Monoclinic Sr6C2SeS from first principles

This crystal was modelled from Sr3CSe (P3m1; itself a randomly generated crystal) by making a 2 + 2 superlattice of Se and S (11-20) planes (on the ordered crystal's own axes).

The geometry is from PBEsol (GPAW, 500 eV cutoff) under symmetry constraints. Values from the machine-learned potential MACE-MPA-0 follow a separate relaxation.

Computing times, on virtual CPUs of a shared server
Method | k-points | One run
PBEsol (GPAW) | 3×3×2 | 3.9 min on 6 CPUs
r2SCAN (VASP) | 3×3×2 | not given
MACE-MPA-0 | n/a | under 1 s on 1 CPU
One run is the wall time to compute the 20-atom cell from scratch, at fixed geometry with those k-points, plus any analysis of its bands, orbitals and charges, which differs between methods.

The formation energy's elemental references include diamond-cubic C and the S8 molecule.

Monoclinic, Pc (No. 7), with a = 10.692 Å, b = 8.195 Å, c = 7.099 Å, β = 90.1°
C 2a (0.6738, 0.376, 0.500), 2a (0.6728, 0.126, 0.999)
S 2a (0.0216, 0.375, 0.169)
Se 2a (0.0219, 0.126, 0.665)
Sr 2a (0.8208, 0.622, 0.336), 2a (0.8193, 0.128, 0.330), 2a (0.5534, 0.376, 0.166), 2a (0.5551, 0.126, 0.666), 2a (0.1753, 0.618, 0.342), 2a (0.1814, 0.131, 0.327)

At 0 K, MACE-MPA-0 finds no imaginary vibration in a supercell of 80 atoms.

Formation energy (eV/atom): PBEsol gives −0.341, MACE-MPA-0 gives −0.413
Volume per atom (Å³): PBEsol gives 31.10, MACE-MPA-0 gives 32.65
Bulk modulus (GPa): MACE-MPA-0 gives 27

It has no band gap in PBEsol.